Relaxed structures: F-43m ZnSe(100) on I4mm BaSrTi2O6(110) [perovskite (100)]

2 cells of ZnSe(100) on 1 of BaSrTi2O6(110), with [001] along [1-11]; the film is strained by −0.7% and −1.2% in the plane and +1.2% along its normal. The learned potential PET-MAD placed the film on the substrate, for up to three pairs of terminations. DFT then relaxed up to 6 Å on each side of the interface, with the rest of the substrate held and the rest of the film rigid, and the same atoms of each slab alone.

The interface (5 Ba, 30 O, 14 Se, 5 Sr, 10 Ti and 14 Zn atoms), relaxed in r2SCAN+rVV10:
78
Lattice="5.5915 0 0 -0.0288 5.5914 0 0 0 51.2" pbc="T T F"
O 2.719 0.034 6.733
Ba 2.768 2.816 6.723
O 5.54 2.867 6.733
Sr 0 0.008 7.008
Ti 2.793 0.007 8.631
O 4.146 1.434 8.642
Ti -0.013 2.805 8.63
O 1.347 1.451 8.658
O 1.335 4.23 8.674
O 4.117 4.235 8.656
Ba 5.572 0.024 10.688
O 2.752 0.059 10.661
Sr 2.778 2.807 10.683
O 5.513 2.838 10.661
O 1.331 1.457 12.617
O 4.134 1.45 12.612
Ti -0.013 2.795 12.617
O 1.324 4.246 12.622
O 4.112 4.253 12.617
Ti 2.768 5.59 12.617
O 2.739 0.049 14.589
Sr 5.584 0.007 14.589
Ba 2.758 2.819 14.589
O 5.528 2.852 14.589
O 1.331 1.457 16.561
O 4.134 1.45 16.566
Ti -0.013 2.795 16.561
O 1.324 4.246 16.555
O 4.112 4.253 16.561
Ti 2.768 5.59 16.561
Ba 5.568 0.024 18.532
O 2.747 0.056 18.532
Sr 2.774 2.803 18.532
O 5.521 2.845 18.532
O 1.341 1.482 20.508
O 4.15 1.475 20.491
Ti 5.548 2.747 20.49
O 1.338 4.272 20.505
O 4.111 4.266 20.483
Ti 2.735 5.543 20.487
O 2.809 0.036 22.473
Ba 2.746 2.822 22.504
O 5.521 2.901 22.471
Sr 5.463 5.544 22.554
O 1.34 1.426 24.297
Ti 2.605 0.008 24.364
O 4.209 1.461 24.396
Ti 5.514 2.676 24.365
O 1.362 4.292 24.394
O 4.172 4.275 24.492
Zn 4.281 4.382 26.413
Se 2.703 0.295 27.165
Se 0.202 2.783 27.164
Zn 4.248 1.552 28.594
Zn 1.451 4.335 28.594
Se 0.045 0.125 30.017
Se 2.845 2.938 30.029
Zn 1.442 1.528 31.444
Zn 4.23 4.33 31.461
Se 2.852 0.134 32.872
Se 0.042 2.93 32.872
Zn 4.241 1.532 34.305
Zn 1.431 4.328 34.305
Se 0.056 0.134 35.727
Se 2.837 2.93 35.727
Zn 1.445 1.532 37.16
Zn 4.226 4.328 37.16
Se 2.852 0.134 38.582
Se 0.042 2.93 38.582
Zn 4.241 1.532 40.015
Zn 1.431 4.328 40.015
Se 0.061 0.124 41.436
Se 2.826 2.937 41.438
Zn 1.442 1.532 42.883
Zn 4.224 4.328 42.885
Se 3.035 0.322 44.358
Se 5.449 2.748 44.358
Zn 1.428 4.336 44.492

The strained slab of F-43m ZnSe(100) alone (14 Se and 14 Zn atoms), relaxed in r2SCAN+rVV10:
28
Lattice="5.5915 0 0 -0.0288 5.5914 0 0 0 30.72" pbc="T T F"
Zn 4.228 4.333 6.604
Se 2.674 0.318 6.731
Se 0.221 2.755 6.73
Zn 4.245 1.535 8.211
Zn 1.436 4.329 8.21
Se 0.048 0.124 9.651
Se 2.852 2.943 9.651
Zn 1.449 1.53 11.066
Zn 4.232 4.328 11.088
Se 2.852 0.132 12.496
Se 0.042 2.928 12.496
Zn 4.241 1.53 13.929
Zn 1.431 4.326 13.929
Se 0.056 0.132 15.351
Se 2.838 2.928 15.351
Zn 1.445 1.53 16.784
Zn 4.227 4.326 16.784
Se 2.852 0.132 18.206
Se 0.042 2.928 18.206
Zn 4.241 1.53 19.639
Zn 1.431 4.326 19.639
Se 0.061 0.122 21.061
Se 2.827 2.935 21.062
Zn 1.442 1.53 22.507
Zn 4.225 4.326 22.509
Se 3.035 0.32 23.982
Se 5.45 2.745 23.982
Zn 1.428 4.333 24.116

The interface (5 Ba, 30 O, 14 Se, 5 Sr, 10 Ti and 14 Zn atoms), relaxed in r2SCAN+rVV10:
78
Lattice="5.5915 0 0 -0.0288 5.5914 0 0 0 51.2" pbc="T T F"
O 4.052 1.434 6.643
O 1.283 1.476 6.649
O 1.266 4.208 6.637
O 4.03 4.243 6.655
Ti 2.86 0.03 6.756
Ti 0.057 2.826 6.753
Sr 2.8 2.828 8.477
O 2.732 0.042 8.614
Ba 5.584 0.033 8.556
O 5.501 2.837 8.612
Ti 2.846 0.019 10.607
O 1.296 1.448 10.597
O 4.104 1.436 10.58
Ti 0.034 2.813 10.606
O 1.292 4.233 10.595
O 4.089 4.256 10.586
O 2.739 0.049 12.552
Sr 5.584 0.007 12.552
Ba 2.758 2.819 12.552
O 5.528 2.852 12.552
O 1.331 1.457 14.523
O 4.134 1.45 14.528
Ti -0.013 2.795 14.523
O 1.324 4.246 14.518
O 4.112 4.253 14.523
Ti 2.768 5.59 14.523
Ba 5.568 0.024 16.495
O 2.747 0.056 16.495
Sr 2.774 2.803 16.495
O 5.521 2.845 16.495
O 1.331 1.457 18.467
O 4.134 1.45 18.462
Ti -0.013 2.795 18.467
O 1.324 4.246 18.472
O 4.112 4.253 18.467
Ti 2.768 5.59 18.467
O 2.735 0.049 20.403
Sr 5.583 0.014 20.421
Ba 2.757 2.823 20.416
O 5.535 2.85 20.452
O 1.323 1.458 22.418
O 4.158 1.46 22.429
Ti 5.563 2.81 22.386
O 1.319 4.22 22.443
O 4.14 4.233 22.425
Ti 2.787 0.013 22.477
Sr 2.757 2.811 24.2
O 2.752 0.072 24.277
Ba 5.567 0.031 24.408
O 5.525 2.83 24.475
Zn 5.537 2.835 26.407
Se 1.508 1.33 27.256
Se 3.985 4.356 27.253
Zn 5.556 0.047 28.703
Zn 2.746 2.845 28.749
Se 4.164 1.445 30.141
Se 1.329 4.245 30.142
Zn 2.761 0.049 31.565
Zn 5.542 2.844 31.576
Se 1.356 1.446 32.988
Se 4.137 4.242 32.988
Zn 5.555 0.049 34.421
Zn 2.745 2.844 34.421
Se 4.151 1.446 35.844
Se 1.341 4.242 35.844
Zn 2.759 0.049 37.276
Zn 5.54 2.844 37.276
Se 1.356 1.446 38.699
Se 4.137 4.242 38.699
Zn 5.555 0.049 40.132
Zn 2.745 2.844 40.132
Se 4.141 1.454 41.554
Se 1.346 4.232 41.553
Zn 2.756 0.048 43
Zn 5.538 2.844 43.001
Se 1.172 1.264 44.475
Se 4.32 4.43 44.474
Zn 2.742 2.852 44.608

The interface (5 Ba, 30 O, 14 Se, 5 Sr, 10 Ti and 14 Zn atoms), relaxed in r2SCAN+rVV10:
78
Lattice="5.5915 0 0 -0.0288 5.5914 0 0 0 56" pbc="T T F"
O 4.052 1.434 7.609
O 1.283 1.476 7.615
O 1.266 4.208 7.603
O 4.03 4.243 7.621
Ti 2.86 0.03 7.722
Ti 0.057 2.826 7.719
Sr 2.8 2.828 9.443
Ba 5.584 0.033 9.522
O 2.732 0.042 9.58
O 5.501 2.837 9.579
O 4.104 1.436 11.546
Ti 2.846 0.019 11.573
O 1.296 1.448 11.563
Ti 0.034 2.813 11.572
O 1.292 4.233 11.561
O 4.089 4.256 11.552
O 2.739 0.049 13.518
Sr 5.584 0.007 13.518
Ba 2.758 2.819 13.518
O 5.528 2.852 13.518
O 1.331 1.457 15.489
O 4.134 1.45 15.494
Ti -0.013 2.795 15.489
O 1.324 4.246 15.484
O 4.112 4.253 15.489
Ti 2.768 5.59 15.489
Ba 5.568 0.024 17.461
O 2.747 0.056 17.461
Sr 2.774 2.803 17.461
O 5.521 2.845 17.461
O 1.331 1.457 19.433
O 4.134 1.45 19.428
Ti -0.013 2.795 19.433
O 1.324 4.246 19.438
O 4.112 4.253 19.433
Ti 2.768 5.59 19.433
O 2.727 0.036 21.381
Sr 5.587 0.005 21.385
Ba 2.759 2.818 21.369
O 5.54 2.864 21.381
O 4.156 1.428 23.336
O 1.337 1.435 23.382
Ti -0.013 2.788 23.422
O 1.343 4.227 23.423
O 4.135 4.247 23.382
Ti 2.775 5.59 23.422
Sr 2.806 2.771 25.068
Ba 5.583 0.01 25.344
O 2.788 0.113 25.309
O 5.465 2.803 25.308
Se 1.655 3.903 27.973
Zn 0.69 2.732 29.702
Zn 2.822 4.874 29.701
Se 1.768 1.019 31.041
Se 4.54 3.804 31.042
Zn 3.164 2.401 32.498
Zn 0.317 5.234 32.483
Se 4.553 1.018 33.919
Se 1.738 3.819 33.893
Zn 0.35 2.417 35.338
Zn 3.132 5.213 35.338
Se 1.757 1.019 36.76
Se 4.538 3.815 36.76
Zn 3.146 2.417 38.193
Zn 0.336 5.213 38.193
Se 4.553 1.019 39.615
Se 1.743 3.815 39.615
Zn 0.35 2.417 41.048
Zn 3.132 5.213 41.048
Se 1.757 1.019 42.471
Se 4.538 3.815 42.471
Zn 3.132 2.404 43.898
Zn 0.35 5.228 43.897
Se 4.553 1.02 45.337
Se 1.742 3.817 45.337
Zn 0.009 2.763 46.682
Zn 3.478 4.874 46.682
Se 4.53 3.809 48.411

The strained slab of F-43m ZnSe(100) alone (14 Se and 14 Zn atoms), relaxed in r2SCAN+rVV10:
28
Lattice="5.5915 0 0 -0.0288 5.5914 0 0 0 33.6" pbc="T T F"
Se 1.748 3.807 6.559
Zn 0.708 2.761 8.309
Zn 2.788 4.852 8.31
Se 1.761 1.01 9.65
Se 4.544 3.806 9.651
Zn 3.171 2.39 11.096
Zn 0.323 5.223 11.097
Se 4.558 1.011 12.529
Se 1.748 3.807 12.504
Zn 0.355 2.411 13.946
Zn 3.136 5.207 13.946
Se 1.762 1.013 15.368
Se 4.543 3.809 15.368
Zn 3.151 2.411 16.801
Zn 0.341 5.207 16.801
Se 4.557 1.013 18.223
Se 1.747 3.809 18.223
Zn 0.355 2.411 19.656
Zn 3.136 5.207 19.656
Se 1.762 1.013 21.078
Se 4.543 3.809 21.078
Zn 3.137 2.398 22.506
Zn 0.355 5.222 22.505
Se 4.558 1.014 23.945
Se 1.747 3.81 23.944
Zn 0.013 2.756 25.29
Zn 3.482 4.868 25.29
Se 4.535 3.803 27.019
